Relaxed structures: Pm-3m LaSn3(100) on P42/ncm AuBr(001)

4 cells of LaSn3(100) on 5 of AuBr(001), with [001] along [120]; the film is strained by −2.2% and −2.2% in the plane and +2.6% along its normal. The learned potential PET-MAD placed the film on the substrate, for up to three pairs of terminations. DFT then relaxed up to 6 Å on each side of the interface, with the rest of the substrate held and the rest of the film rigid, and the same atoms of each slab alone.

The interface (30 Au, 30 Br, 12 La and 36 Sn atoms), relaxed in r2SCAN+rVV10:
108
Lattice="4.1836 8.3673 0 -8.3673 4.1836 0 0 0 44.8" pbc="T T F"
Br 0.002 2.089 6.519
Br -4.181 6.273 6.519
Br 0.002 6.273 6.519
Br -4.181 10.457 6.519
Br 0.002 10.457 6.519
Au -5.226 3.131 8.514
Au -1.042 3.131 8.514
Au -7.319 5.225 8.511
Au -3.136 5.225 8.511
Au 1.048 5.225 8.511
Au -5.226 7.314 8.514
Au -1.042 7.314 8.514
Au 3.141 7.314 8.514
Au -3.136 9.409 8.511
Au 1.048 9.409 8.511
Br -6.273 4.176 10.498
Br -2.089 4.176 10.498
Br -6.273 8.36 10.498
Br -2.089 8.36 10.498
Br 2.095 8.36 10.498
Br -4.184 2.092 12.8
Br 0 2.092 12.8
Br -4.184 6.276 12.8
Br 0 6.276 12.8
Br -4.184 10.459 12.8
Au -1.046 1.046 14.786
Au -3.138 3.138 14.786
Au 1.046 3.138 14.786
Au -5.23 5.23 14.786
Au -1.046 5.23 14.786
Au -3.138 7.321 14.786
Au 1.046 7.321 14.786
Au -5.23 9.413 14.786
Au -1.046 9.413 14.786
Au -3.138 11.505 14.786
Br -6.276 4.184 16.773
Br -2.092 4.184 16.773
Br 2.092 4.184 16.773
Br -2.092 8.367 16.773
Br 2.092 8.367 16.773
Br 0.084 6.483 18.501
Br 0.239 1.631 19.202
Br -2.622 10.373 19.63
Br -4.592 6.428 20.047
Au -1.223 8.066 20.091
Br -3.225 2.499 20.323
Au 3.746 7.984 20.497
Au -0.698 3.542 20.623
Au -6.357 8.024 20.918
Au -2.359 5.632 21.032
Au 0.34 5.96 21.177
Au 1.253 8.453 21.365
Au -3.106 9.16 21.712
Au -4.532 3.689 22
Au 2.872 6.229 22.16
Br -6.166 4.695 23.512
Br -1.251 2.778 23.743
Br -3.098 7.662 23.749
La -0.758 5.708 23.801
Br 2.055 4.795 24.357
Br 0.621 8.327 24.401
La -2.143 1.96 26.414
La -6.196 4.144 26.426
La -4.237 8.315 26.53
Sn -2.971 5.201 26.693
Sn 0.989 3.022 26.918
Sn 3.168 7.269 26.866
Sn -1.11 9.351 26.857
Sn -1.038 4.185 28.816
Sn 1.997 5.203 28.832
Sn -2.018 7.197 28.805
Sn 0.987 8.227 28.814
Sn 0.016 0.938 28.942
Sn -4.17 3.111 28.904
Sn -5.196 6.178 28.916
Sn -3.137 10.445 28.951
La -2.082 2.029 31.334
Sn 1.056 3.075 31.334
La -6.265 4.121 31.334
Sn -3.128 5.167 31.334
La 0.01 6.213 31.334
Sn 3.148 7.258 31.334
La -4.173 8.304 31.334
Sn -1.036 9.35 31.334
Sn 0.01 0.983 33.786
Sn -4.173 3.075 33.786
Sn -1.036 4.121 33.786
Sn 2.102 5.167 33.786
Sn -5.219 6.213 33.786
Sn -2.082 7.258 33.786
Sn 1.056 8.304 33.786
Sn -3.128 10.396 33.786
La -2.087 2.03 36.094
La -6.271 4.122 36.094
La 0.005 6.214 36.094
La -4.179 8.306 36.094
Sn 1.051 3.079 36.751
Sn -3.133 5.17 36.751
Sn 3.143 7.262 36.751
Sn -1.041 9.354 36.751
Sn 0.008 0.986 38.887
Sn -4.175 3.078 38.887
Sn -1.033 4.138 38.88
Sn 2.1 5.17 38.887
Sn -5.217 6.23 38.88
Sn -2.083 7.261 38.887
Sn 1.058 8.322 38.88
Sn -3.125 10.413 38.88

The strained slab of Pm-3m LaSn3(100) alone (12 La and 36 Sn atoms), relaxed in r2SCAN+rVV10:
48
Lattice="4.1836 8.3673 0 -8.3673 4.1836 0 0 0 25.6" pbc="T T F"
Sn 1.062 3.093 6.482
Sn -3.122 5.185 6.482
Sn 3.154 7.277 6.482
Sn -1.03 9.369 6.482
La -2.076 2.047 6.701
La -6.26 4.139 6.701
La 0.015 6.231 6.701
La -4.168 8.322 6.701
Sn 0.016 1 8.967
Sn -4.168 3.092 8.967
Sn -1.032 4.139 8.967
Sn 2.108 5.184 8.967
Sn -5.215 6.231 8.968
Sn -2.076 7.276 8.967
Sn 1.06 8.322 8.968
Sn -3.124 10.414 8.967
La -2.076 2.045 11.378
Sn 1.062 3.091 11.378
La -6.259 4.137 11.378
Sn -3.121 5.183 11.378
La 0.016 6.229 11.378
Sn 3.154 7.275 11.378
La -4.167 8.321 11.378
Sn -1.03 9.367 11.378
Sn 0.016 0.999 13.829
Sn -4.167 3.091 13.829
Sn -1.03 4.137 13.829
Sn 2.108 5.183 13.829
Sn -5.213 6.229 13.829
Sn -2.075 7.275 13.829
Sn 1.062 8.321 13.829
Sn -3.121 10.413 13.829
La -2.081 2.047 16.138
La -6.264 4.138 16.138
La 0.011 6.23 16.138
La -4.173 8.322 16.138
Sn 1.057 3.095 16.795
Sn -3.127 5.187 16.795
Sn 3.149 7.279 16.795
Sn -1.035 9.37 16.795
Sn 0.015 1.002 18.93
Sn -4.169 3.094 18.93
Sn -1.027 4.154 18.924
Sn 2.106 5.186 18.93
Sn -5.211 6.246 18.924
Sn -2.077 7.278 18.93
Sn 1.065 8.338 18.924
Sn -3.119 10.43 18.924

The interface (30 Au, 30 Br, 12 La and 36 Sn atoms), relaxed in r2SCAN+rVV10:
108
Lattice="4.1836 8.3673 0 -8.3673 4.1836 0 0 0 46.08" pbc="T T F"
Br 0.002 2.089 7.07
Br -4.181 6.273 7.07
Br 0.002 6.273 7.07
Br -4.181 10.457 7.07
Br 0.002 10.457 7.07
Au -5.226 3.131 9.065
Au -1.042 3.131 9.065
Au -7.319 5.225 9.062
Au -3.136 5.225 9.062
Au 1.048 5.225 9.062
Au -5.226 7.314 9.065
Au -1.042 7.314 9.065
Au 3.141 7.314 9.065
Au -3.136 9.409 9.062
Au 1.048 9.409 9.062
Br -6.273 4.176 11.049
Br -2.089 4.176 11.049
Br -6.273 8.36 11.049
Br -2.089 8.36 11.049
Br 2.095 8.36 11.049
Br -4.184 2.092 13.351
Br 0 2.092 13.351
Br -4.184 6.276 13.351
Br 0 6.276 13.351
Br -4.184 10.459 13.351
Au -1.046 1.046 15.337
Au -3.138 3.138 15.337
Au 1.046 3.138 15.337
Au -5.23 5.23 15.337
Au -1.046 5.23 15.337
Au -3.138 7.321 15.337
Au 1.046 7.321 15.337
Au -5.23 9.413 15.337
Au -1.046 9.413 15.337
Au -3.138 11.505 15.337
Br -6.276 4.184 17.323
Br -2.092 4.184 17.323
Br 2.092 4.184 17.323
Br -2.092 8.367 17.323
Br 2.092 8.367 17.323
Br 0.001 2.089 19.562
Br -4.178 6.268 19.614
Br 0.002 6.272 19.581
Br -4.189 10.465 19.607
Br 0.003 10.454 19.581
Au -7.309 5.22 21.542
Au -5.244 3.149 21.553
Au -1.042 3.135 21.553
Au -3.114 5.208 21.583
Au 1.052 5.223 21.566
Au -5.237 7.332 21.583
Au -1.05 7.329 21.56
Au 3.119 7.336 21.583
Au -3.129 9.398 21.575
Au 1.048 9.415 21.576
Br -6.278 4.194 23.565
Br -2.062 4.16 23.579
Br 2.093 4.205 23.584
Br -2.091 8.347 23.579
Br 2.074 8.373 23.588
Sn 1.027 2.892 26.827
Sn 0.023 6.071 26.771
Sn 3.166 7.1 26.831
Sn -4.164 8.157 26.799
Sn -2.083 1.897 26.87
Sn -6.244 3.964 26.945
Sn -3.142 5.017 26.866
Sn -0.983 9.242 26.861
Sn 2.104 5.017 29.067
Sn -2.068 7.114 29.113
Sn 0.01 0.837 29.219
Sn -4.157 2.927 29.259
La -1.023 3.988 29.524
La -5.213 6.08 29.53
La 1.069 8.144 29.526
La -3.124 10.237 29.529
Sn -2.073 1.881 31.856
Sn 1.064 2.926 31.856
Sn -6.257 3.972 31.856
Sn -3.119 5.018 31.856
Sn 0.018 6.064 31.856
Sn 3.156 7.11 31.856
Sn -4.165 8.156 31.856
Sn -1.027 9.202 31.856
Sn 0.018 0.835 34.308
Sn -4.165 2.926 34.308
La -1.028 3.972 34.308
Sn 2.11 5.018 34.308
La -5.211 6.064 34.308
Sn -2.073 7.11 34.308
La 1.064 8.156 34.308
La -3.119 10.248 34.308
Sn -2.074 1.884 36.685
Sn 1.065 2.932 36.686
Sn -6.257 3.976 36.685
Sn -3.119 5.024 36.686
Sn 0.018 6.067 36.685
Sn 3.157 7.116 36.686
Sn -4.165 8.159 36.685
Sn -1.027 9.208 36.686
Sn 0.005 0.84 39.011
Sn -4.179 2.932 39.011
La -1.041 3.977 39.004
Sn 2.097 5.024 39.011
La -5.225 6.069 39.004
Sn -2.087 7.116 39.011
La 1.051 8.161 39.004
La -3.133 10.253 39.004

The strained slab of Pm-3m LaSn3(100) alone (12 La and 36 Sn atoms), relaxed in r2SCAN+rVV10:
48
Lattice="4.1836 8.3673 0 -8.3673 4.1836 0 0 0 25.6" pbc="T T F"
Sn -2.063 1.888 6.742
Sn 1.069 2.93 6.737
Sn -6.247 3.98 6.742
Sn -3.115 5.021 6.737
Sn 0.029 6.072 6.742
Sn 3.161 7.113 6.737
Sn -4.155 8.164 6.742
Sn -1.023 9.205 6.737
Sn 0.027 0.839 9.038
Sn -4.157 2.931 9.038
Sn 2.119 5.023 9.038
Sn -2.065 7.114 9.038
La -1.019 3.977 9.442
La -5.202 6.069 9.442
La 1.073 8.161 9.442
La -3.111 10.252 9.442
Sn -2.066 1.883 11.769
Sn 1.072 2.929 11.769
Sn -6.25 3.975 11.769
Sn -3.112 5.021 11.769
Sn 0.026 6.066 11.769
Sn 3.163 7.112 11.769
Sn -4.158 8.158 11.769
Sn -1.02 9.204 11.769
Sn 0.026 0.837 14.22
Sn -4.158 2.929 14.22
La -1.02 3.975 14.22
Sn 2.118 5.021 14.22
La -5.204 6.066 14.22
Sn -2.066 7.112 14.22
La 1.072 8.158 14.22
La -3.112 10.25 14.22
Sn -2.066 1.886 16.597
Sn 1.072 2.935 16.598
Sn -6.25 3.978 16.597
Sn -3.111 5.026 16.598
Sn 0.026 6.07 16.597
Sn 3.164 7.118 16.598
Sn -4.158 8.162 16.597
Sn -1.019 9.21 16.598
Sn 0.012 0.842 18.924
Sn -4.171 2.934 18.924
La -1.034 3.979 18.916
Sn 2.104 5.026 18.924
La -5.217 6.071 18.916
Sn -2.08 7.118 18.924
La 1.058 8.163 18.916
La -3.126 10.255 18.916
